Relaxed structures: Pbcn BiVO4(010) on F-43m BAs(110)

2 cells of BiVO4(010) on 3 of BAs(110), with [100] along [001]; the film is strained by −3.5% and −4.7% in the plane and +3.8% along its normal. The learned potential PET-MAD placed the film on the substrate, for up to three pairs of terminations. DFT then relaxed up to 6 Å on each side of the interface, with the rest of the substrate held and the rest of the film rigid, and the same atoms of each slab alone.

The interface (42 As, 42 B, 16 Bi, 64 O and 16 V atoms), relaxed in r2SCAN+rVV10:
180
Lattice="0 4.7805 0 -10.1409 0 0 0 0 60.48" pbc="T T F"
As -6.764 1.116 6.67
As -3.384 1.116 6.67
As -0.003 1.116 6.67
B -8.454 2.119 7.197
B -5.073 2.119 7.197
B -1.693 2.119 7.197
As -8.451 3.611 8.511
As -5.071 3.611 8.511
As -1.69 3.611 8.511
B -6.762 4.776 8.496
B -3.381 4.776 8.496
B -0.001 4.776 8.496
As -10.138 1.188 10.197
As -6.758 1.188 10.197
As -3.378 1.188 10.197
B -8.448 2.383 10.214
B -5.068 2.383 10.214
B -1.688 2.383 10.214
B -6.761 0 11.889
B -3.38 0 11.889
B 0 0 11.889
As -8.451 3.585 11.889
As -5.07 3.585 11.889
As -1.69 3.585 11.889
As -6.761 1.195 13.58
As -3.38 1.195 13.58
As 0 1.195 13.58
B -8.451 2.39 13.58
B -5.07 2.39 13.58
B -1.69 2.39 13.58
B -6.761 0 15.27
B -3.38 0 15.27
B 0 0 15.27
As -8.451 3.585 15.27
As -5.07 3.585 15.27
As -1.69 3.585 15.27
As -6.761 1.195 16.96
As -3.38 1.195 16.96
As 0 1.195 16.96
B -8.451 2.39 16.96
B -5.07 2.39 16.96
B -1.69 2.39 16.96
B -6.761 0 18.65
B -3.38 0 18.65
B 0 0 18.65
As -8.451 3.585 18.65
As -5.07 3.585 18.65
As -1.69 3.585 18.65
As -6.761 1.195 20.34
As -3.38 1.195 20.34
As 0 1.195 20.34
B -8.451 2.39 20.34
B -5.07 2.39 20.34
B -1.69 2.39 20.34
B -6.761 0 22.03
B -3.38 0 22.03
B 0 0 22.03
As -8.451 3.585 22.03
As -5.07 3.585 22.03
As -1.69 3.585 22.03
As -6.761 1.195 23.721
As -3.38 1.195 23.721
As 0 1.195 23.721
B -8.451 2.39 23.721
B -5.07 2.39 23.721
B -1.69 2.39 23.721
B -6.754 0.013 25.445
B -3.39 0.006 25.424
As -8.443 3.583 25.396
As -5.075 3.587 25.424
As -1.692 3.593 25.382
B -10.137 4.755 25.378
As -0.013 1.164 27.028
B -1.661 2.365 27.02
As -3.361 1.234 27.096
B -8.483 2.351 27.052
As -6.762 1.215 27.165
B -5.058 2.43 27.153
As -8.519 3.547 28.689
As -1.682 3.466 28.714
B -0.051 0.023 28.768
B -3.203 0.052 28.79
As -5.04 3.709 28.802
B -6.884 4.753 28.901
O -0.112 0.862 29.933
O -2.805 0.646 30.039
O -7.242 0.513 30.177
O -4.976 1.042 31.037
Bi -3.696 2.737 31.056
V -1.336 0.29 31.186
Bi -8.863 2.462 31.257
V -6.292 0.302 31.698
O -0.293 3.861 31.901
O -1.442 1.617 32.16
O -5.399 3.709 32.383
O -6.905 1.511 32.725
O -7.921 4.021 32.717
O -2.681 4.23 32.698
O -4.087 1.724 33.614
O -9.357 1.618 33.7
V -8.386 0.238 34.093
V -3.258 0.303 34.071
Bi -0.918 2.725 34.335
Bi -5.875 2.712 34.377
O -1.902 0.746 35.015
O -9.371 4.065 35.098
O -4.198 4.141 35.126
O -7.114 0.609 35.152
O -9.81 1.742 36.646
O -4.74 1.742 36.646
O -6.914 3.119 36.646
O -1.843 3.119 36.646
Bi -8.362 0.045 37.519
Bi -3.292 0.045 37.519
V -5.826 2.433 37.732
V -0.755 2.433 37.732
O -6.697 1.21 38.621
O -1.626 1.21 38.621
O -10.039 3.672 38.61
O -4.969 3.672 38.61
O -9.233 1.209 39.432
O -4.162 1.209 39.432
O -7.504 3.674 39.445
O -2.434 3.674 39.445
V -8.362 2.434 40.32
V -3.291 2.434 40.32
Bi -5.828 0.046 40.535
Bi -0.758 0.046 40.535
O -7.274 1.744 41.404
O -2.203 1.744 41.404
O -9.449 3.118 41.408
O -4.379 3.118 41.408
O -9.802 0.769 42.829
O -4.732 0.769 42.829
O -6.926 4.099 42.829
O -1.856 4.099 42.829
Bi -8.364 2.429 43.703
Bi -3.294 2.429 43.703
V -5.828 0.042 43.893
V -0.758 0.042 43.893
O -6.658 1.268 44.794
O -1.587 1.268 44.794
O -10.07 3.588 44.785
O -4.999 3.588 44.785
O -9.192 1.267 45.638
O -4.121 1.267 45.638
O -7.534 3.591 45.646
O -2.463 3.591 45.646
V -8.364 0.041 46.541
V -3.293 0.041 46.541
Bi -5.829 2.43 46.73
Bi -0.759 2.43 46.73
O -7.27 0.768 47.607
O -2.199 0.768 47.607
O -9.462 4.098 47.605
O -4.392 4.098 47.605
O -9.776 1.74 49.026
O -4.705 1.74 49.026
O -6.942 3.123 49.028
O -1.872 3.123 49.028
Bi -8.361 0.053 49.926
Bi -3.291 0.053 49.926
V -5.821 2.437 50.07
V -0.751 2.437 50.07
O -10.085 3.704 50.946
O -5.014 3.704 50.946
O -6.651 1.19 50.957
O -1.58 1.19 50.957
O -9.204 1.218 51.831
O -4.133 1.218 51.831
O -7.532 3.684 51.876
O -2.462 3.684 51.876
Bi -5.83 0.057 52.815
Bi -0.759 0.057 52.815
V -8.374 2.436 52.803
V -3.303 2.436 52.803
O -7.253 1.698 53.786
O -2.183 1.698 53.786
O -9.53 3.139 53.772
O -4.459 3.139 53.772

The strained slab of Pbcn BiVO4(010) alone (16 Bi, 64 O and 16 V atoms), relaxed in r2SCAN+rVV10:
96
Lattice="0 4.7805 0 -10.1409 0 0 0 0 38.4" pbc="T T F"
O -9.987 0.86 7.553
O -4.916 0.86 7.553
O -7.191 4.179 7.631
O -2.121 4.179 7.631
Bi -8.374 2.256 8.521
Bi -3.304 2.256 8.521
V -5.912 4.742 8.538
V -0.842 4.742 8.538
O -10.095 3.403 9.278
O -5.024 3.403 9.278
O -6.687 1.046 9.694
O -1.617 1.047 9.694
O -9.193 1.146 10.323
O -4.122 1.146 10.323
O -7.574 3.376 10.439
O -2.505 3.375 10.439
V -3.213 4.75 11.246
V -8.284 4.75 11.246
Bi -5.806 2.302 11.427
Bi -0.735 2.303 11.427
O -7.189 0.683 12.331
O -2.119 0.683 12.331
O -9.434 4.132 12.289
O -4.363 4.131 12.289
O -9.773 1.708 13.726
O -4.702 1.708 13.726
O -6.876 3.085 13.725
O -1.806 3.085 13.725
Bi -8.324 0.011 14.599
Bi -3.254 0.011 14.599
V -5.788 2.399 14.811
V -0.717 2.399 14.811
O -6.659 1.176 15.7
O -1.589 1.176 15.7
O -10.002 3.639 15.689
O -4.931 3.639 15.689
O -9.195 1.175 16.512
O -4.125 1.175 16.512
O -7.466 3.64 16.524
O -2.396 3.64 16.524
V -8.324 2.4 17.4
V -3.254 2.4 17.4
Bi -5.79 0.012 17.615
Bi -0.72 0.012 17.615
O -7.236 1.71 18.484
O -2.166 1.71 18.484
O -9.411 3.084 18.488
O -4.341 3.084 18.488
O -9.765 0.735 19.908
O -4.694 0.735 19.908
O -6.889 4.065 19.908
O -1.818 4.065 19.908
Bi -8.327 2.395 20.783
Bi -3.256 2.395 20.783
V -5.791 0.008 20.973
V -0.72 0.008 20.973
O -6.62 1.234 21.874
O -1.549 1.234 21.874
O -10.032 3.554 21.865
O -4.962 3.554 21.865
O -9.154 1.233 22.718
O -4.084 1.233 22.718
O -7.496 3.557 22.726
O -2.426 3.557 22.726
V -8.326 0.007 23.62
V -3.256 0.007 23.62
Bi -5.792 2.396 23.809
Bi -0.721 2.396 23.809
O -7.232 0.735 24.687
O -2.162 0.735 24.687
O -9.425 4.064 24.684
O -4.354 4.064 24.684
O -9.738 1.706 26.105
O -4.668 1.706 26.105
O -6.905 3.089 26.108
O -1.834 3.089 26.108
Bi -8.324 0.019 27.005
Bi -3.253 0.019 27.005
V -5.783 2.403 27.15
V -0.713 2.403 27.15
O -6.613 1.156 28.037
O -1.543 1.156 28.037
O -10.047 3.67 28.025
O -4.976 3.67 28.025
O -9.166 1.184 28.91
O -4.096 1.184 28.91
O -7.494 3.65 28.956
O -2.424 3.65 28.956
Bi -5.792 0.023 29.895
Bi -0.722 0.023 29.895
V -8.336 2.402 29.883
V -3.266 2.402 29.883
O -7.216 1.664 30.866
O -2.145 1.664 30.866
O -9.492 3.105 30.852
O -4.422 3.105 30.852
